Relaxed structures: amorphous Ta45Al30Zr25 oxide

A learned potential made each cell by melting and quenching, and DFT then relaxed it at 0 K.

A cell of the glass, with its volume free (Al10O66Ta14Zr8), relaxed in r2SCAN+rVV10:
98
Lattice="10.8196 0 0 0 10.8196 0 0 0 10.8196" pbc="T T T"
Al 6.157 8.505 0.019
O 3.392 4.004 0.218
Ta 7.533 5.501 0.22
Ta 9.374 9.824 0.183
O 2.279 1.453 0.429
Al 4.361 5.74 0.431
O 7.858 8.688 0.496
Ta 5.964 2.674 0.609
Al 0.02 4.984 0.671
O 0.26 3.116 0.875
O 10.52 6.727 0.923
O 7.662 2.297 1.044
O 9.116 4.459 0.985
O 5.736 4.568 1.167
O 9.722 0.87 1.344
Al 9.387 2.646 1.405
Ta 2.112 3.151 1.415
O 1.984 7.999 1.538
O 5.411 9.031 1.524
O 1.493 5.059 1.792
O 5.017 1.735 1.94
O 9.975 9.373 1.977
O 7.559 6.345 2.069
O 3.988 6.137 2.224
O 7.567 10.648 2.426
Zr 9.411 7.309 2.523
Ta 2.247 6.79 2.982
Ta 9.258 0.251 3.101
O 2.599 2.662 3.085
Ta 6.403 9.154 3.06
O 9.463 2.416 3.237
Zr 5.852 5.661 3.206
O 7.317 4.077 3.503
O 0.361 7.408 3.513
O 2.786 0.093 3.646
Zr 4.254 1.534 3.785
O 5.857 7.524 3.811
O 8.383 8.607 3.768
O 4.872 3.641 3.925
O 9.639 5.503 4.048
Al 8.965 3.884 4.134
O 2.785 8.173 4.191
O 5.467 10.351 4.162
O 10.742 10.403 4.252
O 1.788 5.564 4.43
Ta 1.718 9.749 4.666
O 8.352 0.301 4.885
O 6.093 1.665 5.068
Ta 6.364 3.539 5.137
O 5.997 5.456 5.336
Al 6.661 0.034 5.486
Zr 10.798 6.525 5.455
O 1.37 2.94 5.711
Zr 9.285 9.302 5.724
O 8.3 3.562 5.772
Al 2.104 4.546 5.795
O 0.509 8.486 5.8
O 7.184 9.226 6.062
O 3.894 1.973 6.216
O 2.102 10.747 6.18
O 3.671 4.96 6.305
O 9.182 7.336 6.445
O 0.937 5.379 6.846
Ta 2.134 1.76 6.935
O 5.949 3.521 7.139
O 5.674 10.76 7.07
Ta 5.14 5.571 7.259
O 4.959 7.483 7.313
O 9.544 10.476 7.289
O 7.058 5.689 7.727
Ta 6.119 8.91 7.756
Zr 5.248 1.68 7.899
O 7.705 1.738 7.921
O 9.517 5.217 7.882
Zr 8.027 3.796 7.954
Al 8.507 6.717 8.024
O 0.765 1.032 8.089
O 1.94 3.513 8.29
Al 0.244 4.387 8.263
O 7.682 8.253 8.412
O 3.259 1.106 8.547
Ta 9.454 0.986 8.566
O 9.912 2.931 8.587
O 4.389 4.948 8.868
Al 2.686 4.728 9.461
O 5.523 9.394 9.472
Ta 1.82 0.422 9.742
O 8.315 0.163 9.846
O 0.804 5.176 9.824
O 5.438 1.847 9.857
O 7.125 3.99 9.911
O 8.523 6.397 9.856
O 2.155 9.455 9.936
O 10.391 8.634 10.004
O 10.74 0.343 10.083
O 2.969 6.409 10.284
Zr 1.31 7.632 10.588
O 5.845 6.727 10.759

A cell of the glass, with its volume free (Al9O67Ta15Zr8), relaxed in r2SCAN+rVV10:
99
Lattice="10.8713 0 0 0 10.8713 0 0 0 10.8713" pbc="T T T"
O 1.801 4.221 0.024
O 9.726 4.279 0.116
O 4.248 3.048 0.298
O 5.398 6.857 0.292
Al 6.919 5.878 0.437
Ta 9.642 7.297 0.352
O 1.726 9.947 0.526
Zr 0.214 2.631 0.623
O 10.188 0.705 0.713
O 6.649 10.813 0.876
O 1.897 1.678 1.096
O 9.645 8.928 1.165
Ta 8.091 1.393 1.383
O 10.819 6.19 1.416
Ta 3.027 0.231 1.58
O 8.313 5.996 1.613
O 5.785 4.979 1.749
Zr 1.844 5.33 1.84
O 6.634 2.433 1.868
Al 9.671 4.763 1.873
Ta 4.839 3.235 2.026
Al 5.006 6.586 1.973
O 9.258 2.814 2.061
O 3.301 6.887 2.074
O 4.023 9.386 2.21
O 0.487 3.884 2.351
O 0.874 8.376 2.451
Zr 10.707 10.182 2.47
Zr 6.776 9.542 2.634
O 8.535 10.857 2.597
O 4.226 1.34 2.669
O 3.314 4.218 2.658
O 6.203 7.537 2.789
Ta 2.565 8.454 3.117
O 1.954 10.466 3.079
O 9.394 4.979 3.64
O 10.761 1.235 3.712
O 1.66 6.379 3.801
Zr 7.948 6.431 3.834
O 8.181 8.528 3.837
O 5.984 10.598 3.941
Zr 10.182 3.123 4.21
O 5.263 2.889 4.25
O 6.413 5.386 4.416
Al 5.084 1.106 4.494
O 10.544 9.62 4.495
O 8.29 2.774 4.916
O 2.876 8.602 5.011
O 0.981 3.933 5.168
Al 10.644 0.461 5.316
Ta 1.931 5.482 5.386
O 8.878 0.065 5.58
Ta 5.338 4.333 5.578
O 3.812 5.43 5.587
O 9.032 6.916 5.56
Ta 9.023 8.912 5.617
O 3.924 0.47 5.767
O 6.243 1.2 6.15
O 1.224 0.129 6.213
O 10.387 2.161 6.269
Ta 8.074 1.672 6.418
Ta 2.618 9.876 6.425
O 1.121 6.433 6.697
O 4.506 3.029 6.837
O 7.463 9.051 6.887
O 6.374 4.884 6.995
O 10.163 8.646 7.08
Ta 4.677 1.287 7.54
Zr 10.201 6.686 7.639
Al 0.224 3.116 7.671
O 7.744 2.899 7.783
O 1.941 8.865 7.834
O 9.038 0.721 7.919
O 10.007 4.527 7.936
O 1.8 3.809 8.042
O 8.252 6.723 8.129
O 3.67 10.466 8.058
O 5.752 7.107 8.517
Al 5.937 5.357 8.573
Ta 7.435 8.331 8.627
O 5.943 0.973 8.885
O 3.383 1.91 8.893
O 4.299 4.926 9.072
O 0.632 10.595 9.198
O 10.65 2.344 9.323
Zr 8.703 3.676 9.325
Ta 9.749 0.289 9.525
Ta 3.04 3.657 9.48
O 8.672 9.579 9.525
O 10.566 7.199 9.607
Ta 2.406 9.787 9.588
O 5.9 9.201 9.659
Al 4.83 7.795 9.843
O 7.017 4.783 9.895
O 3.157 8.124 9.977
Al 5.681 10.825 10.273
O 8.329 1.768 10.356
O 7.846 7.288 10.518
O 3.935 10.8 10.675

A cell of the glass, with its volume free (Al10O66Ta14Zr8), relaxed in r2SCAN+rVV10:
98
Lattice="10.8364 0 0 0 10.8364 0 0 0 10.8364" pbc="T T T"
Zr 0.662 6.313 0.015
O 7.32 2.456 0.136
Al 3.667 6.923 0.096
O 10.691 8.439 0.165
O 5.14 8.07 0.389
Ta 8.996 9.397 0.377
Ta 9.161 2.28 0.456
Ta 6.03 4.039 0.485
O 9.824 0.541 0.598
Ta 3.498 0.578 0.594
O 7.136 10.196 0.609
O 10.134 3.904 0.81
O 4.782 5.527 0.883
O 2.365 9.832 0.853
Al 5.88 9.248 1.434
O 10.565 6.21 1.854
O 3.043 7.119 1.863
O 3.494 1.783 1.969
O 7.595 4.859 2.028
O 4.442 10.101 2.015
O 5.647 3.416 2.349
O 9.147 8.949 2.329
O 8.909 2.441 2.417
Al 3.876 5.639 2.432
Ta 9.429 4.579 2.53
O 1.048 8.734 2.692
O 6.641 8.575 2.843
Ta 2.967 8.995 2.795
O 2.973 4.348 3.209
O 5.298 5.818 3.429
Ta 10.561 7.58 3.363
O 0.014 3.668 3.561
Zr 4.282 2.504 3.655
Al 6.564 4.482 3.696
O 8.082 0.312 3.943
O 9.366 6.011 3.898
O 4.079 8.064 4.047
Ta 7.979 9.299 3.964
O 10.703 0.874 4.132
O 2.578 10.284 4.115
Al 1.605 3.868 4.211
Ta 9.188 1.971 4.335
O 8.313 3.864 4.271
O 1.048 6.854 4.465
O 4.989 0.855 4.677
O 9.502 8.448 4.711
O 2.454 2.379 4.838
O 5.723 3.305 4.874
Ta 5.456 7.058 4.953
O 7.03 5.86 5.081
Zr 1.335 0.37 5.335
O 6.738 8.554 5.326
Al 8.67 5.235 5.443
O 1.605 4.58 5.848
O 7.83 1.81 5.864
O 10.039 2.743 5.934
O 4.305 5.77 5.857
Al 0.909 6.199 6.062
Ta 5.881 1.499 6.169
O 0.445 9.735 6.305
O 10.026 6.01 6.393
O 4.972 7.929 6.823
Zr 2.716 3.148 6.934
O 8.319 9.563 6.909
O 4.513 2.326 7.133
O 5.994 10.694 7.109
O 1.779 1.311 7.151
O 8.387 4.378 7.194
O 1.965 7.007 7.205
Al 6.617 8.869 7.151
Ta 8.839 2.508 7.503
Ta 3.734 6.562 7.494
O 9.994 0.877 7.611
Ta 9.97 9.682 7.7
O 7.312 7.108 7.935
O 3.542 4.712 8.096
O 7.21 1.844 8.244
Zr 9.097 6.191 8.213
O 10.123 7.911 8.29
O 1.833 3.187 8.829
Zr 0.755 1.423 8.935
O 6.272 9.088 8.934
O 0.742 10.201 9.108
Zr 6.703 0.12 9.341
O 4.45 6.731 9.269
O 9.752 2.568 9.358
O 8.752 10.188 9.429
O 10.385 5.508 9.536
Al 3.113 4.059 9.722
Zr 6.441 7.187 9.836
O 6.952 5.183 10.105
O 2.158 7.678 10.174
O 4.929 0.457 10.251
O 4.571 3.3 10.378
Al 1.328 9.193 10.406
O 2.076 1.271 10.472
O 2.408 5.268 10.769
O 8.149 7.769 10.755

A cell of the glass, with its volume free (Al9O67Ta15Zr8), relaxed in r2SCAN+rVV10:
99
Lattice="10.8464 0 0 0 10.8464 0 0 0 10.8464" pbc="T T T"
O 8.193 8.133 0.114
Al 9.776 8.864 0.066
O 5.623 8.007 0.241
O 6.636 1.099 0.304
O 8.648 4.27 0.281
O 9.338 10.53 0.312
O 3.083 2.064 0.376
O 3.217 9.15 0.512
O 9.331 2.037 1.03
Zr 7.289 2.883 1.013
O 3.975 5.885 0.984
O 0.413 8.844 1.03
O 6.742 5.925 1.131
O 5.058 3.39 1.325
Ta 10.318 3.695 1.36
Al 8.902 0.386 1.865
Zr 6.771 8.021 2.011
O 1.966 0.089 2.091
Al 2.742 1.732 2.072
O 10.151 5.453 2.088
Al 3.605 9.918 2.102
O 1.142 2.819 2.226
Ta 5.505 5.069 2.186
O 7.581 9.966 2.252
O 4.35 0.711 2.402
O 5.242 9.341 2.472
O 7.696 1.448 2.713
O 7.062 3.959 2.794
Ta 0.768 9.535 2.783
Ta 6.122 0.22 3.148
O 10.127 10.698 3.11
O 5.363 6.793 3.173
O 8.272 7.35 3.189
O 2.672 8.926 3.312
O 9.876 3.052 3.415
O 0.186 7.811 3.439
O 2.907 2.43 3.734
Ta 9.781 6.397 3.7
O 4.652 4.559 4.119
O 5.909 1.94 4.206
Ta 1.032 3.128 4.211
O 0.49 5.02 4.349
Zr 8.097 2.866 4.357
Al 4.325 6.273 4.513
Al 4.424 2.812 4.568
O 8.573 4.974 4.634
O 2.64 6.718 4.707
O 6.202 10.082 4.738
O 0.943 9.877 4.871
O 0.398 1.7 5.184
O 8.451 0.956 5.321
Ta 2.42 8.677 5.311
Ta 10.123 0.021 5.499
O 2.139 3.962 5.683
O 10.09 6.683 5.688
O 9.019 9.324 5.705
O 4.845 7.156 5.914
Ta 1.245 5.838 6.129
O 3.532 9.959 6.053
O 4.205 2.293 6.227
O 8.751 3.277 6.392
Zr 7.242 9.93 6.376
Ta 8.988 5.274 6.525
O 7.423 6.283 6.649
O 1.419 7.807 6.598
O 10.819 4.883 7.211
O 10.398 0.114 7.307
O 5.997 0.429 7.329
Zr 3.873 0.625 7.431
Zr 3.396 3.821 7.444
O 5.262 4.676 7.373
O 2.604 5.66 7.411
Ta 5.69 6.482 7.442
O 6.487 8.458 7.589
O 2.394 1.968 7.96
Al 9.127 2.995 8.131
O 8.558 4.621 8.474
O 2.785 10.067 8.639
O 8.16 1.674 8.809
O 10.565 2.326 8.861
O 4.543 7.121 8.919
O 7.976 10.024 8.894
O 4.832 1.719 9.146
O 6.96 6.525 9.206
Zr 9.903 0.398 9.266
Ta 6.488 0.732 9.289
O 10.687 9.136 9.4
O 3.282 3.886 9.485
Ta 6.817 8.477 9.548
O 5.565 9.945 9.629
Zr 1.64 2.466 9.8
Al 7.541 5 9.901
O 2.058 7.526 9.92
Ta 1.707 9.449 9.972
O 6.315 3.708 10.121
O 0.997 0.48 10.196
Al 4.524 3.029 10.455
Ta 3.81 7.305 10.641
O 0.619 3.923 10.794

A cell of the glass, with its volume free (Al10O66Ta14Zr8), relaxed in r2SCAN+rVV10:
98
Lattice="10.9048 0 0 0 10.9048 0 0 0 10.9048" pbc="T T T"
Ta 6.052 7.521 0.066
O 5.042 4.271 0.189
Zr 1.011 4.922 0.215
Al 0.464 8.304 0.197
O 4.183 1.144 0.529
Ta 7.702 2.733 0.629
O 9.511 2.142 0.705
O 2.32 3.363 0.769
O 1.072 6.813 0.773
Zr 5.793 0.092 1.001
O 7.858 9.412 1.041
O 7.495 4.536 1.091
O 10.711 9.473 1.362
O 0.798 1.48 1.474
Ta 2.868 1.836 1.653
O 5.835 6.58 1.669
O 6.554 1.91 1.858
O 2.448 10.456 1.86
Ta 5.058 4.79 2.003
O 9.045 7.248 1.96
O 10.871 4.234 2.098
Al 9.158 8.911 2.145
Zr 9.081 5.361 2.179
Al 10.279 2.558 2.325
O 3.449 5.515 2.405
O 4.056 2.985 2.696
O 3.597 8.107 2.808
O 5.178 10.419 2.821
O 8.614 3.172 2.908
Zr 0.567 10.681 2.955
Ta 3.473 9.823 3.365
O 6.228 4.47 3.474
O 9.464 9.895 3.503
O 2.67 1.091 3.631
O 10.357 1.388 3.598
Al 2.887 6.696 3.583
O 1.493 9.163 4.001
O 8.981 5.742 4.146
O 1.296 6.295 4.057
Ta 7.15 2.944 4.21
O 5.571 1.96 4.513
Ta 3.638 2.493 4.746
O 2.058 3.563 4.695
Al 9.43 0.242 4.759
O 7.942 1.218 4.759
Al 0.913 4.852 4.825
O 3.974 6.641 4.993
O 0.205 10.802 5.285
O 3.288 9.778 5.406
O 4.563 4.024 5.582
O 7.648 3.84 5.846
Zr 8.616 5.858 6.031
O 6.684 6.427 6.033
Ta 1.353 9.471 5.996
Al 7.096 0.347 6.107
O 10.614 4.811 6.081
O 8.576 10.26 6.118
Ta 4.954 5.702 6.22
O 5.852 10.073 6.224
O 3.592 1.386 6.263
O 1.48 7.735 6.77
Ta 4.263 10.06 7.191
O 6.774 1.638 7.255
O 9.136 7.435 7.349
O 1.464 2.9 7.403
Al 9.125 9.192 7.364
O 2.158 10.496 7.506
O 10.791 9.681 7.586
O 3.674 5.811 7.661
O 9.284 2.565 7.808
Ta 7.499 3.211 7.868
Zr 10.815 3.886 7.957
O 5.891 4.612 8.002
O 3.904 8.414 7.968
O 8.705 5.023 8.115
Zr 2.824 1.673 8.205
Zr 2.309 7.18 8.537
O 4.437 0.329 8.581
O 7.986 9.642 8.662
O 0.306 5.969 8.814
Al 0.899 10.295 8.92
O 3.877 3.055 9.067
Ta 4.423 4.78 9.333
Ta 9.322 6.49 9.332
O 1.565 0.91 9.657
O 7.24 3.053 9.738
O 1.503 8.799 9.729
O 2.6 5.418 9.799
O 0.236 3.309 9.942
O 4.79 6.726 9.943
O 10.257 0.127 9.957
O 7.545 6.995 9.954
O 9.827 8.278 10.105
Ta 8.629 10.119 10.293
Al 0.188 1.655 10.618
O 7.454 0.672 10.659
O 9.728 5.474 10.862
O 5.449 9.28 10.899

A cell of the glass, with its volume free (Al10O66Ta14Zr8), relaxed in r2SCAN+rVV10:
98
Lattice="10.8254 0 0 0 10.8254 0 0 0 10.8254" pbc="T T T"
O 6.702 9.316 0.002
O 10.824 0.736 0.429
O 1.648 9.358 0.703
Ta 6.169 0.218 0.785
O 5.266 1.892 0.999
O 2.45 1.412 1.31
O 9.707 9.143 1.3
Zr 5.531 3.911 1.351
O 0.53 6.648 1.425
O 0.467 4.027 1.46
Ta 9.415 0.259 1.617
O 9.035 2.338 1.649
O 3.447 3.927 1.605
Al 0.557 8.406 1.646
O 7.406 7.427 1.714
Ta 1.949 5.122 1.75
O 4.98 10.036 1.885
O 7.522 0.176 2.095
Al 9.974 3.51 2.458
O 8.995 4.926 2.709
Ta 3.338 2.076 2.849
O 5.919 5.262 2.923
O 10.141 0.374 3.292
O 5.075 2.89 3.303
O 2.452 5.931 3.32
Ta 6.604 7.153 3.304
O 1.097 8.615 3.323
O 3.462 0.404 3.589
O 4.586 7.598 3.665
Ta 4.787 9.687 3.782
O 2.086 2.964 3.902
O 6.582 9 3.863
O 10.412 3.397 4.122
Al 5.727 4.074 4.503
O 10.527 6.462 4.457
Ta 9.012 5.071 4.578
Al 3.549 6.413 4.564
O 7.841 6.646 4.608
O 7.478 4.065 4.804
O 5.565 0.213 4.946
Ta 0.491 8.022 4.969
O 9.803 9.163 5.009
O 8.29 1.275 5.196
Ta 9.805 0.227 5.297
O 4.513 5.138 5.288
O 0.611 1.18 5.507
O 3.875 9.352 5.481
Ta 0.931 3.217 5.578
Al 6.627 1.384 5.706
O 2.414 7.271 5.737
O 5.636 2.813 5.911
O 1.674 4.919 5.988
O 9.969 4.31 6.234
O 2.635 2.572 6.47
O 1.376 9.609 6.549
Al 4.994 10.291 6.596
O 10.776 7.328 6.919
Al 2.933 8.664 6.865
O 6.575 0.207 7.096
Zr 4.29 3.756 7.173
O 9.653 10.664 7.2
Zr 1.735 0.848 7.439
O 3.747 0.366 7.486
O 0.378 2.576 7.493
Ta 1.487 6.141 7.455
O 4.644 8.819 7.685
O 5.717 5.111 7.972
Ta 9.662 3.648 8.083
O 8.473 2.198 8.225
O 8.302 4.968 8.242
O 3.115 5.328 8.23
O 2.087 7.788 8.24
Zr 10.671 8.926 8.272
Zr 7.901 0.286 8.624
O 0.291 5.181 8.587
O 4.692 2.712 8.708
O 0.966 10.4 9.009
Al 4.225 1.081 9.13
O 8.761 9.329 9.115
O 2.409 1.529 9.319
Ta 6.807 5.338 9.406
O 5.938 0.433 9.532
O 6.7 7.231 9.496
Zr 5.008 8.81 9.676
Al 3.603 5.834 9.87
O 10.409 7.584 9.857
O 9.843 3.594 10.059
O 3.763 10.443 10.221
O 3.93 7.454 10.361
O 8.146 0.947 10.626
O 5.067 5.114 10.584
Zr 10.569 5.647 10.552
O 2.107 5.487 10.703
O 8.602 5.966 10.693
Zr 8.343 7.99 10.727
Ta 1.825 0.228 10.76
Al 8.525 2.683 10.813
O 7.129 3.754 10.761
